Relaxed structures from a DFT study of Hf on In's site next to Li on Zn's site in InGaZnO4 (P2/m)

They can include metastable forms and reference structures, such as a clean host or a free molecule. Learned potentials proposed many of the starting structures, and made any amorphous part.

A periodic cell (Ga24HfIn23LiO96Zn23), relaxed in DD-r2SCAN (24.7% exact exchange):
168
Lattice="-9.4467 3.2725 -8.5453 -1.9887 -9.8174 8.5453 -7.7065 6.545 8.5453" pbc="T T T"
O -11.385 4.893 -5.398
O -8.559 3.279 -5.274
In -10.442 -0.009 -4.304
In -7.583 1.633 -4.272
In -10.443 3.265 -4.261
O -6.61 -0.006 -3.283
O -12.331 3.27 -3.267
O -9.488 -1.623 -3.161
O -9.496 1.633 -3.158
Zn -12.354 -0.006 -1.322
Zn -6.662 -0.019 -1.31
Zn -12.373 3.272 -1.29
Zn -6.659 3.264 -1.298
Zn -12.377 6.546 -1.318
Ga -9.491 -1.63 -1.213
Ga -9.504 1.622 -1.226
Ga -3.793 1.633 -1.205
Ga -9.503 4.909 -1.237
Ga -15.216 8.172 -1.205
O -10.397 -3.264 -1.046
O -10.403 -0.003 -1.042
O -4.697 -0.006 -1.013
O -10.392 3.267 -1.027
O -7.666 -1.64 -0.926
O -13.379 1.616 -0.916
O -7.672 1.622 -0.896
O -13.388 4.916 -0.919
O -9.493 -1.634 0.915
O -3.772 -1.641 0.92
O -3.772 1.633 0.92
O -15.198 4.915 0.944
O -9.49 4.91 0.93
O -15.2 8.187 0.918
O -9.5 -4.881 0.96
O -1.035 -0.008 1.015
O -9.503 1.611 0.955
O -12.463 3.276 1.012
O -6.761 3.277 1.03
O -12.456 6.554 1.036
O -12.444 -3.276 1.069
O -6.774 -3.248 1.097
O -12.439 -0.001 1.076
O -6.776 -0.022 1.089
Ga -7.654 -4.905 1.226
Ga -1.938 -1.654 1.219
Ga -13.373 -1.633 1.206
Ga -13.362 1.635 1.202
Ga -7.665 1.631 1.232
Ga -13.368 4.914 1.215
Zn -10.502 -6.54 1.298
Zn -4.793 -3.277 1.281
Ga -7.692 -1.636 1.333
Zn -4.796 -0.01 1.298
Zn -10.502 3.267 1.299
Zn -16.223 6.542 1.29
Zn -10.484 -3.24 1.412
Zn -10.486 -0.026 1.408
O -13.409 -1.636 3.131
O -13.368 1.653 3.14
O -7.642 4.945 3.145
O -7.652 -4.926 3.16
O -1.937 -1.632 3.153
O -7.658 1.652 3.159
O -16.284 3.274 3.241
O -13.359 4.908 3.15
O -13.373 8.182 3.158
O -4.817 -3.273 3.261
O -7.776 -1.641 3.268
O -4.826 -0.006 3.274
O -10.543 3.267 3.276
O -4.83 3.272 3.27
O -16.255 6.556 3.267
O -10.524 6.569 3.266
O -10.478 -3.156 3.398
O -10.485 -0.115 3.397
In -3.839 -4.92 4.223
In -12.46 -3.28 4.219
In -6.693 -3.283 4.246
In -12.468 0.017 4.217
In -15.305 1.647 4.226
In -15.291 4.907 4.242
In -6.708 -6.551 4.273
In -9.567 -4.92 4.258
In -15.302 -1.635 4.264
In -3.849 -1.641 4.272
In -6.711 0.008 4.278
In -9.565 1.645 4.285
In -3.863 1.631 4.275
In -12.431 3.277 4.281
In -6.714 3.275 4.268
In -9.572 4.915 4.261
In -12.43 6.543 4.26
Hf -9.598 -1.612 4.745
O -14.346 0.019 5.248
O -8.604 -6.551 5.274
O -2.889 -6.53 5.288
O -14.327 -3.276 5.256
O -8.552 -3.326 5.278
O -2.878 -3.288 5.25
O -11.627 -1.625 5.346
O -8.567 0.049 5.282
O -14.332 3.269 5.252
O -8.598 3.294 5.263
O -5.784 -8.19 5.407
O -11.489 -4.897 5.379
O -5.747 -4.921 5.378
O -5.762 -1.645 5.378
O -17.189 1.642 5.406
O -11.497 1.628 5.378
O -5.765 1.642 5.383
O -11.486 4.915 5.389
O -9.695 -1.655 6.968
Zn -14.368 0.012 7.221
Zn -8.649 3.232 7.239
Zn -14.37 3.285 7.226
Zn -2.907 -6.537 7.262
Ga -5.765 -4.908 7.309
Zn -8.628 -3.268 7.306
Ga -11.504 -1.634 7.321
Ga -5.774 -1.619 7.31
Li -8.632 0.022 7.262
Ga -11.479 1.628 7.312
Ga -5.783 1.616 7.316
Ga -17.205 1.653 7.339
Ga -11.492 4.901 7.325
Zn -8.644 6.531 7.283
O -6.677 -6.542 7.514
O -12.401 -3.276 7.524
O -6.66 -3.272 7.517
O -18.097 0.009 7.521
O -12.409 -0.002 7.524
O -6.647 -0.006 7.541
O -12.408 3.265 7.515
O -6.675 3.266 7.522
O -3.941 -8.171 7.631
O -9.662 -4.913 7.631
O -15.368 -1.63 7.622
O -9.675 1.636 7.65
O -9.661 4.89 7.631
O -3.931 -4.905 7.654
O -15.373 1.648 7.663
O -11.361 -1.643 9.367
O -5.766 -4.912 9.459
O -8.773 -3.214 9.493
O -5.747 -1.652 9.488
O -8.772 -0.071 9.529
O -11.497 1.624 9.487
O -14.453 -0.001 9.584
O -8.738 3.261 9.592
Ga -9.644 1.603 9.691
Ga -3.923 -8.186 9.761
Zn -6.779 -6.545 9.845
Ga -9.649 -4.9 9.763
Zn -12.476 -3.26 9.831
Zn -6.771 -3.272 9.838
Ga -15.356 -1.633 9.772
Zn -12.481 -0.02 9.826
Zn -6.794 -0.006 9.768
Ga -9.619 -1.626 9.964
O -9.632 1.605 11.669
O -6.854 -3.276 11.809
O -9.651 -1.65 11.802
O -12.519 -0.042 11.807
In -8.696 -3.284 12.9
In -11.577 -1.639 12.898
In -8.69 0.021 12.861
O -10.602 -3.287 13.853
O -7.755 -4.921 13.951

A periodic cell (Ga24HfIn23LiO96Zn23), relaxed in r2SCAN:
168
Lattice="-9.5138 3.2959 -8.5977 -2.0024 -9.8877 8.5977 -7.7605 6.5918 8.5977" pbc="T T T"
O -11.466 4.928 -5.435
O -8.619 3.304 -5.313
In -10.515 -0.009 -4.33
In -7.637 1.646 -4.297
In -10.516 3.289 -4.286
O -6.658 -0.006 -3.296
O -12.418 3.294 -3.28
O -9.552 -1.633 -3.177
O -9.562 1.645 -3.175
Zn -12.44 -0.006 -1.328
Zn -6.711 -0.02 -1.315
Zn -12.46 3.295 -1.295
Zn -6.707 3.287 -1.303
Zn -12.465 6.593 -1.324
Ga -9.559 -1.641 -1.216
Ga -9.573 1.632 -1.229
Ga -3.821 1.645 -1.208
Ga -9.571 4.945 -1.239
Ga -15.325 8.23 -1.209
O -10.476 -3.286 -1.052
O -10.482 -0.003 -1.046
O -4.737 -0.005 -1.013
O -10.47 3.29 -1.028
O -7.717 -1.651 -0.924
O -13.469 1.627 -0.92
O -7.723 1.633 -0.899
O -13.479 4.952 -0.923
O -3.801 -1.653 0.922
O -9.565 -1.646 0.917
O -3.802 1.645 0.923
O -15.308 4.949 0.946
O -9.561 4.945 0.932
O -15.31 8.245 0.921
O -9.571 -4.913 0.961
O -1.037 -0.008 1.015
O -9.574 1.621 0.956
O -12.546 3.299 1.012
O -6.804 3.3 1.031
O -12.539 6.601 1.038
O -12.525 -3.299 1.071
O -6.817 -3.271 1.1
O -12.519 -0.001 1.079
O -6.819 -0.022 1.092
Ga -7.707 -4.94 1.231
Ga -1.95 -1.667 1.223
Ga -13.466 -1.644 1.209
Ga -13.455 1.646 1.206
Ga -7.719 1.642 1.236
Ga -13.462 4.949 1.219
Zn -10.575 -6.587 1.303
Zn -4.827 -3.301 1.285
Ga -7.747 -1.648 1.337
Zn -4.829 -0.01 1.302
Zn -10.575 3.289 1.304
Zn -16.337 6.588 1.294
Zn -10.557 -3.262 1.424
Zn -10.558 -0.027 1.42
O -13.503 -1.647 3.147
O -7.709 -4.961 3.176
O -1.951 -1.643 3.169
O -13.463 1.666 3.156
O -7.714 1.663 3.175
O -13.453 4.942 3.166
O -7.696 4.98 3.162
O -13.468 8.241 3.174
O -4.85 -3.296 3.272
O -7.838 -1.653 3.285
O -4.859 -0.007 3.286
O -16.4 3.297 3.253
O -10.618 3.289 3.289
O -4.864 3.295 3.283
O -16.369 6.603 3.279
O -10.597 6.616 3.279
O -10.547 -3.17 3.416
O -10.555 -0.124 3.415
In -3.867 -4.955 4.25
In -12.545 -3.303 4.243
In -12.554 0.017 4.24
In -6.756 -6.597 4.3
In -9.635 -4.952 4.284
In -6.741 -3.304 4.268
In -3.876 -1.652 4.299
In -15.409 -1.646 4.29
In -6.759 0.005 4.299
In -3.89 1.643 4.302
In -15.412 1.658 4.252
In -9.633 1.653 4.311
In -12.519 3.3 4.309
In -6.762 3.298 4.294
In -15.398 4.942 4.266
In -9.639 4.948 4.287
In -12.518 6.59 4.285
Hf -9.666 -1.623 4.782
O -8.666 -6.596 5.313
O -2.911 -6.576 5.328
O -14.426 -3.299 5.294
O -8.613 -3.343 5.314
O -2.898 -3.312 5.288
O -14.446 0.018 5.286
O -8.629 0.042 5.319
O -14.434 3.293 5.291
O -8.66 3.314 5.302
O -5.825 -8.249 5.444
O -5.789 -4.954 5.414
O -11.569 -4.93 5.416
O -5.803 -1.656 5.413
O -11.703 -1.636 5.38
O -11.578 1.638 5.415
O -17.308 1.653 5.443
O -5.807 1.652 5.418
O -11.567 4.951 5.426
O -9.762 -1.666 7.01
Zn -2.927 -6.583 7.311
Zn -14.469 0.012 7.268
Li -8.693 0.018 7.313
Zn -14.473 3.31 7.274
Zn -8.712 3.255 7.287
Zn -8.705 6.578 7.33
Ga -5.808 -4.942 7.357
Zn -8.69 -3.29 7.352
Ga -11.584 -1.646 7.368
Ga -5.815 -1.629 7.359
Ga -11.56 1.64 7.363
Ga -5.824 1.626 7.364
Ga -17.327 1.666 7.389
Ga -11.575 4.936 7.374
O -6.73 -6.588 7.565
O -12.494 -3.298 7.577
O -6.714 -3.293 7.568
O -18.23 0.009 7.572
O -12.501 -0.004 7.576
O -6.701 -0.006 7.59
O -12.502 3.289 7.566
O -6.728 3.288 7.573
O -3.965 -8.228 7.68
O -9.726 -4.947 7.68
O -3.956 -4.938 7.702
O -15.473 -1.642 7.671
O -9.739 1.645 7.695
O -15.477 1.66 7.712
O -9.726 4.925 7.68
O -11.44 -1.655 9.426
O -5.809 -4.946 9.513
O -8.829 -3.234 9.546
O -5.788 -1.664 9.542
O -11.58 1.636 9.54
O -8.83 -0.074 9.574
O -14.55 -0.001 9.638
O -8.795 3.283 9.646
Ga -9.711 1.613 9.75
Ga -3.949 -8.244 9.817
Ga -9.716 -4.935 9.82
Ga -15.463 -1.645 9.827
Zn -6.841 -0.007 9.827
Zn -6.827 -6.591 9.902
Zn -12.563 -3.282 9.889
Zn -6.817 -3.294 9.895
Zn -12.568 -0.021 9.884
Ga -9.684 -1.637 10.026
O -9.7 1.615 11.737
O -6.902 -3.3 11.875
O -9.718 -1.661 11.875
O -12.607 -0.043 11.873
In -8.75 0.021 12.944
In -8.757 -3.308 12.981
In -11.658 -1.651 12.977
O -10.677 -3.312 13.945
O -7.809 -4.958 14.04

A periodic cell (Ga24HfIn23LiO96Zn23, charge +2, net moment 2 μB), relaxed in HSEsol:
168
Lattice="-9.4319 3.2695 -8.5301 -1.9852 -9.8084 8.5301 -7.6937 6.5389 8.5301" pbc="T T T"
O -11.361 4.886 -5.392
O -8.541 3.279 -5.272
In -7.567 1.636 -4.288
In -10.419 3.262 -4.272
In -10.407 0.013 -4.2
O -6.603 0.003 -3.286
O -12.306 3.254 -3.28
O -9.448 -1.609 -3.116
O -9.463 1.648 -3.145
Zn -12.316 -0.022 -1.29
Zn -6.65 -0.009 -1.319
Zn -12.334 3.268 -1.314
Zn -6.647 3.259 -1.308
Zn -12.339 6.562 -1.326
Ga -9.47 -1.626 -1.165
Ga -9.481 1.63 -1.207
Ga -3.788 1.625 -1.213
Ga -9.486 4.909 -1.232
Ga -15.188 8.2 -1.218
O -10.381 -3.259 -1.081
O -10.381 0.005 -1.034
O -4.697 -0.009 -1.019
O -10.378 3.268 -1.018
O -7.637 -1.627 -0.884
O -13.333 1.611 -0.91
O -7.647 1.621 -0.881
O -13.337 4.92 -0.927
O -15.217 4.853 0.832
O -9.488 -4.872 0.941
O -3.767 -1.651 0.906
O -9.488 -1.643 0.91
O -9.49 1.613 0.948
O -3.772 1.627 0.919
O -9.478 4.919 0.912
O -15.181 8.167 0.914
O -1.031 -0.03 1.015
O -12.446 3.278 0.998
O -6.743 3.284 1.032
O -12.442 6.547 1.018
O -12.415 -3.282 1.05
O -6.739 -3.253 1.111
O -12.429 0.005 1.076
O -6.755 -0.016 1.112
Ga -7.637 -4.901 1.223
Ga -1.936 -1.666 1.204
Ga -13.354 -1.641 1.2
Ga -13.351 1.648 1.175
Ga -7.645 1.638 1.212
Ga -13.349 4.908 1.185
Zn -10.487 -6.537 1.291
Zn -4.762 -3.287 1.263
Ga -7.669 -1.635 1.304
Zn -4.783 -0.013 1.281
Zn -10.481 3.274 1.272
Zn -16.196 6.532 1.28
Zn -10.469 -3.243 1.438
Zn -10.469 -0.022 1.395
O -1.912 -1.677 3.133
O -13.385 -1.647 3.12
O -13.392 1.654 3.102
O -7.649 1.659 3.147
O -13.383 4.913 3.111
O -7.634 4.949 3.129
O -13.35 8.177 3.141
O -7.65 -4.923 3.151
O -4.788 -3.298 3.241
O -10.533 3.272 3.247
O -16.251 6.531 3.241
O -10.513 6.574 3.239
O -7.776 -1.635 3.257
O -4.81 -0.015 3.261
O -16.289 3.276 3.284
O -4.827 3.255 3.267
O -10.457 -3.145 3.406
O -10.453 -0.114 3.384
In -6.697 -6.545 4.247
In -12.438 -3.281 4.222
In -6.689 -3.285 4.2
In -15.279 -1.636 4.239
In -3.831 -1.647 4.235
In -12.455 0.009 4.163
In -6.707 0.008 4.2
In -9.55 1.648 4.23
In -12.428 3.286 4.218
In -6.709 3.282 4.24
In -9.564 4.92 4.229
In -12.414 6.543 4.236
In -9.552 -4.917 4.263
In -3.859 -4.914 4.318
In -15.282 1.637 4.254
In -3.846 1.623 4.253
In -15.27 4.915 4.261
Hf -9.581 -1.611 4.732
O -14.311 -3.275 5.242
O -14.314 0.008 5.229
O -14.304 3.27 5.238
O -8.595 3.287 5.242
O -8.587 -6.549 5.258
O -2.91 -6.542 5.32
O -8.53 -3.313 5.264
O -2.885 -3.267 5.272
O -11.604 -1.606 5.33
O -8.533 0.068 5.3
O -11.506 1.63 5.323
O -5.77 -8.176 5.379
O -11.471 -4.893 5.371
O -5.76 -4.912 5.375
O -5.762 -1.64 5.362
O -17.15 1.609 5.418
O -5.773 1.619 5.383
O -11.481 4.905 5.357
O -9.676 -1.649 6.948
Zn -14.367 0.01 7.195
Ga -11.578 1.631 7.227
Zn -14.369 3.293 7.206
Zn -8.608 3.31 7.198
Zn -8.634 6.535 7.246
Zn -2.908 -6.547 7.297
Ga -5.764 -4.935 7.307
Zn -8.624 -3.276 7.277
Ga -5.71 -1.727 7.258
Ga -11.49 -1.628 7.294
Li -8.675 -0.059 7.265
O -9.686 1.618 7.334
Ga -5.719 1.711 7.279
Ga -11.485 4.903 7.291
O -6.626 -0.015 7.411
Ga -17.179 1.65 7.361
O -6.674 -6.553 7.507
O -12.379 -3.261 7.514
O -6.66 -3.298 7.512
O -18.085 0.012 7.52
O -12.416 -0.001 7.517
O -12.413 3.268 7.508
O -6.668 3.297 7.502
O -3.937 -8.18 7.63
O -9.637 -4.909 7.621
O -3.929 -4.902 7.642
O -15.344 -1.623 7.61
O -9.65 4.892 7.612
O -15.337 1.651 7.651
O -11.334 -1.614 9.339
O -11.328 1.627 9.34
O -5.766 -4.902 9.444
O -5.789 -1.572 9.362
O -8.751 -0.004 9.435
O -8.754 -3.181 9.463
O -8.745 3.182 9.474
O -14.408 0.005 9.565
Ga -3.918 -8.193 9.738
Ga -9.631 -4.886 9.729
Ga -15.326 -1.625 9.744
Zn -6.769 -6.546 9.824
Zn -6.764 -3.258 9.803
Zn -12.456 -3.245 9.795
Zn -12.439 0.004 9.791
Ga -9.598 -1.601 9.94
Zn -6.805 0.004 9.893
Ga -9.59 1.6 9.948
O -6.831 -3.253 11.765
O -9.613 -1.597 11.775
O -12.473 0.001 11.764
O -9.606 1.599 11.779
In -8.683 -3.276 12.848
In -11.561 -1.63 12.85
In -8.675 0.003 12.982
O -10.584 -3.279 13.805
O -7.744 -4.91 13.909

A periodic cell (Ga24HfIn23LiO96Zn23, charge +1, net moment 1 μB), relaxed in HSEsol:
168
Lattice="-9.4319 3.2695 -8.5301 -1.9852 -9.8084 8.5301 -7.6937 6.5389 8.5301" pbc="T T T"
O -11.364 4.887 -5.384
O -8.543 3.276 -5.266
In -10.419 -0.011 -4.308
In -7.571 1.631 -4.274
In -10.421 3.26 -4.253
O -6.596 0.002 -3.273
O -12.314 3.264 -3.262
O -9.476 1.623 -3.16
O -9.471 -1.613 -3.145
Zn -12.312 -0.032 -1.335
Zn -6.65 -0.014 -1.307
Zn -12.336 3.265 -1.296
Zn -6.649 3.257 -1.298
Zn -12.339 6.561 -1.322
Ga -9.477 -1.626 -1.193
Ga -9.486 1.618 -1.225
Ga -3.787 1.624 -1.204
Ga -9.488 4.904 -1.229
Ga -15.191 8.197 -1.21
O -10.388 -3.255 -1.054
O -10.388 -0.002 -1.031
O -4.697 -0.008 -1.004
O -10.375 3.261 -1.028
O -7.647 -1.631 -0.905
O -13.323 1.596 -0.914
O -7.654 1.618 -0.884
O -13.337 4.921 -0.919
O -15.214 4.849 0.839
O -9.489 -1.634 0.914
O -3.769 -1.64 0.918
O -9.494 1.61 0.949
O -3.769 1.633 0.922
O -9.481 4.906 0.919
O -15.181 8.173 0.914
O -9.49 -4.872 0.95
O -1.028 -0.008 1.011
O -12.443 3.272 0.996
O -6.744 3.275 1.032
O -12.445 6.542 1.033
O -12.417 -3.274 1.069
O -6.758 -3.247 1.096
O -12.423 0.004 1.093
O -6.761 -0.019 1.111
Ga -7.642 -4.902 1.226
Ga -13.349 -1.634 1.208
Ga -1.934 -1.647 1.211
Ga -13.342 1.639 1.193
Ga -7.654 1.633 1.223
Ga -13.351 4.901 1.201
Zn -10.487 -6.534 1.297
Zn -4.784 -3.27 1.28
Ga -7.681 -1.635 1.317
Zn -4.784 -0.01 1.288
Zn -10.48 3.263 1.297
Zn -16.199 6.535 1.279
Zn -10.468 -3.238 1.426
Zn -10.468 -0.021 1.413
O -13.384 -1.636 3.132
O -1.928 -1.633 3.145
O -13.383 1.655 3.121
O -13.375 4.899 3.124
O -7.632 4.948 3.135
O -7.645 -4.924 3.157
O -7.655 1.659 3.156
O -16.215 6.528 3.244
O -10.511 6.564 3.249
O -13.354 8.174 3.151
O -4.815 -3.259 3.261
O -7.772 -1.644 3.263
O -4.814 -0.007 3.268
O -16.256 3.27 3.28
O -10.532 3.263 3.268
O -4.828 3.261 3.271
O -10.454 -3.147 3.403
O -10.45 -0.113 3.402
In -3.835 -4.917 4.207
In -12.436 -3.278 4.216
In -6.689 -3.286 4.23
In -15.276 -1.632 4.248
In -12.447 0.018 4.199
In -6.708 0.007 4.207
In -9.562 4.914 4.248
In -12.414 6.537 4.239
In -6.699 -6.548 4.267
In -9.552 -4.918 4.257
In -3.834 -1.639 4.255
In -15.28 1.639 4.272
In -9.55 1.646 4.291
In -3.848 1.628 4.261
In -12.418 3.275 4.262
In -6.711 3.283 4.252
In -15.265 4.909 4.28
Hf -9.579 -1.612 4.742
O -14.308 -3.273 5.246
O -2.872 -3.29 5.231
O -14.316 0.008 5.246
O -8.592 -6.548 5.266
O -2.899 -6.522 5.285
O -8.533 -3.322 5.274
O -11.604 -1.619 5.336
O -8.52 0.047 5.3
O -14.301 3.269 5.258
O -8.586 3.295 5.254
O -5.775 -8.187 5.394
O -11.47 -4.892 5.373
O -5.737 -4.916 5.366
O -5.763 -1.627 5.384
O -17.164 1.636 5.405
O -11.487 1.627 5.359
O -5.769 1.624 5.387
O -11.479 4.912 5.367
O -9.677 -1.65 6.952
Zn -14.343 0.014 7.217
Zn -8.651 3.242 7.223
Zn -14.346 3.285 7.233
Zn -2.906 -6.535 7.258
Ga -5.752 -4.933 7.292
Zn -8.625 -3.272 7.29
Ga -5.707 -1.722 7.279
Ga -11.489 -1.628 7.305
Li -8.724 0.018 7.266
Ga -11.473 1.633 7.297
Ga -17.181 1.658 7.344
Ga -5.721 1.718 7.284
Ga -11.479 4.898 7.306
Zn -8.635 6.53 7.26
O -6.621 -0.007 7.423
O -6.672 -6.547 7.506
O -12.381 -3.268 7.52
O -6.656 -3.302 7.509
O -18.08 0.018 7.514
O -12.392 0.002 7.517
O -12.392 3.266 7.506
O -6.674 3.297 7.504
O -3.933 -8.164 7.623
O -9.64 -4.912 7.625
O -3.921 -4.899 7.649
O -15.342 -1.626 7.612
O -9.666 1.641 7.633
O -9.648 4.894 7.615
O -15.344 1.649 7.65
O -11.338 -1.634 9.348
O -5.761 -4.901 9.449
O -5.772 -1.585 9.368
O -8.749 -3.204 9.467
O -8.722 -0.071 9.465
O -11.48 1.625 9.473
O -14.426 -0.001 9.563
O -8.717 3.259 9.563
Ga -3.915 -8.179 9.744
Ga -9.633 -4.895 9.738
Ga -9.629 1.609 9.674
Zn -6.768 -6.54 9.829
Zn -12.456 -3.254 9.806
Zn -6.761 -3.261 9.813
Ga -15.332 -1.63 9.753
Zn -12.462 -0.018 9.809
Ga -9.598 -1.62 9.943
Zn -6.808 -0.004 9.886
O -9.605 1.59 11.643
O -6.829 -3.251 11.774
O -9.625 -1.63 11.778
O -12.501 -0.04 11.783
In -8.682 -3.274 12.863
In -11.562 -1.636 12.869
In -8.686 0.023 12.883
O -10.584 -3.281 13.819
O -7.739 -4.907 13.915

A periodic cell (Ga24HfIn23LiO96Zn23), relaxed in HSEsol:
168
Lattice="-9.4319 3.2695 -8.5301 -1.9852 -9.8084 8.5301 -7.6937 6.5389 8.5301" pbc="T T T"
O -11.368 4.889 -5.387
O -8.545 3.276 -5.265
In -10.425 -0.009 -4.296
In -7.571 1.631 -4.263
In -10.426 3.262 -4.252
O -6.601 -0.007 -3.276
O -12.312 3.268 -3.261
O -9.47 -1.621 -3.155
O -9.48 1.632 -3.153
Zn -12.334 -0.006 -1.321
Zn -6.653 -0.019 -1.308
Zn -12.353 3.269 -1.288
Zn -6.649 3.26 -1.296
Zn -12.358 6.54 -1.316
Ga -9.477 -1.629 -1.208
Ga -9.49 1.62 -1.221
Ga -3.788 1.632 -1.201
Ga -9.489 4.905 -1.232
Ga -15.193 8.164 -1.201
O -10.385 -3.261 -1.045
O -10.391 -0.003 -1.04
O -4.695 -0.006 -1.01
O -10.38 3.264 -1.025
O -7.65 -1.638 -0.913
O -13.352 1.614 -0.911
O -7.655 1.619 -0.891
O -13.362 4.912 -0.914
O -9.484 -1.633 0.91
O -3.77 -1.639 0.914
O -9.492 1.609 0.947
O -3.77 1.632 0.915
O -15.177 4.911 0.937
O -9.479 4.905 0.923
O -15.179 8.18 0.913
O -9.489 -4.876 0.952
O -1.028 -0.008 1.012
O -12.438 3.273 1.009
O -6.745 3.274 1.027
O -12.431 6.548 1.034
O -12.419 -3.273 1.067
O -6.759 -3.246 1.096
O -12.414 -0.001 1.075
O -6.76 -0.022 1.088
Ga -7.641 -4.901 1.223
Ga -1.934 -1.653 1.216
Ga -13.35 -1.631 1.202
Ga -13.339 1.633 1.198
Ga -7.652 1.63 1.229
Ga -13.346 4.909 1.211
Zn -10.484 -6.534 1.297
Zn -4.785 -3.274 1.278
Ga -7.68 -1.634 1.327
Zn -4.787 -0.01 1.296
Zn -10.484 3.263 1.297
Zn -16.196 6.536 1.288
Zn -10.467 -3.238 1.413
Zn -10.468 -0.026 1.41
O -13.388 -1.634 3.127
O -1.934 -1.63 3.149
O -13.348 1.652 3.136
O -13.338 4.903 3.146
O -7.63 4.941 3.141
O -7.642 -4.922 3.155
O -7.648 1.65 3.154
O -16.258 3.271 3.233
O -13.352 8.174 3.154
O -4.808 -3.27 3.253
O -7.769 -1.639 3.264
O -4.817 -0.006 3.267
O -10.525 3.263 3.269
O -4.822 3.269 3.263
O -16.228 6.55 3.26
O -10.506 6.562 3.259
O -10.459 -3.15 3.392
O -10.466 -0.117 3.391
In -3.834 -4.916 4.216
In -12.439 -3.277 4.211
In -6.682 -3.279 4.235
In -12.447 0.017 4.208
In -15.28 1.645 4.219
In -15.266 4.902 4.232
In -6.698 -6.545 4.265
In -9.552 -4.915 4.251
In -15.277 -1.633 4.256
In -3.843 -1.639 4.265
In -6.7 0.007 4.268
In -9.55 1.643 4.279
In -3.857 1.63 4.268
In -12.411 3.274 4.274
In -6.704 3.272 4.26
In -9.556 4.91 4.253
In -12.41 6.536 4.252
Hf -9.581 -1.611 4.738
O -14.304 -3.272 5.247
O -2.874 -3.286 5.241
O -14.323 0.018 5.239
O -14.31 3.267 5.243
O -8.591 -6.546 5.266
O -2.885 -6.524 5.279
O -8.537 -3.324 5.268
O -11.607 -1.623 5.334
O -8.553 0.049 5.275
O -8.585 3.291 5.254
O -5.774 -8.183 5.396
O -11.47 -4.892 5.369
O -5.738 -4.916 5.367
O -5.752 -1.644 5.366
O -17.16 1.641 5.396
O -11.479 1.627 5.367
O -5.755 1.641 5.372
O -11.467 4.911 5.378
O -9.677 -1.653 6.949
Zn -2.903 -6.531 7.249
Zn -14.345 0.011 7.208
Li -8.617 0.022 7.249
Zn -8.636 3.23 7.226
Zn -14.348 3.283 7.213
Ga -5.757 -4.903 7.297
Zn -8.615 -3.265 7.291
Ga -11.486 -1.633 7.306
Ga -5.765 -1.618 7.299
Ga -11.461 1.628 7.302
Ga -5.774 1.614 7.305
Ga -17.178 1.652 7.329
Ga -11.475 4.896 7.314
Zn -8.63 6.525 7.269
O -6.671 -6.536 7.501
O -12.386 -3.272 7.513
O -6.654 -3.268 7.504
O -18.073 0.008 7.508
O -12.393 -0.003 7.513
O -6.641 -0.006 7.528
O -12.393 3.263 7.502
O -6.669 3.262 7.51
O -3.93 -8.163 7.622
O -9.641 -4.908 7.622
O -3.921 -4.899 7.643
O -15.339 -1.629 7.613
O -9.655 1.635 7.637
O -9.641 4.886 7.622
O -15.343 1.647 7.652
O -11.345 -1.642 9.35
O -5.76 -4.907 9.437
O -8.754 -3.209 9.473
O -5.74 -1.651 9.466
O -8.754 -0.071 9.506
O -11.482 1.623 9.464
O -14.425 -0.001 9.566
O -8.719 3.257 9.576
Ga -3.915 -8.178 9.742
Ga -9.632 -4.895 9.744
Ga -9.627 1.602 9.674
Zn -6.767 -6.538 9.828
Zn -12.454 -3.256 9.813
Zn -6.759 -3.268 9.821
Ga -15.33 -1.632 9.752
Zn -12.46 -0.02 9.809
Zn -6.782 -0.007 9.75
Ga -9.602 -1.624 9.947
O -9.617 1.603 11.65
O -6.842 -3.273 11.787
O -9.634 -1.648 11.785
O -12.498 -0.042 11.785
In -8.675 0.021 12.841
In -8.681 -3.281 12.879
In -11.558 -1.637 12.874
O -10.585 -3.284 13.829
O -7.741 -4.917 13.925
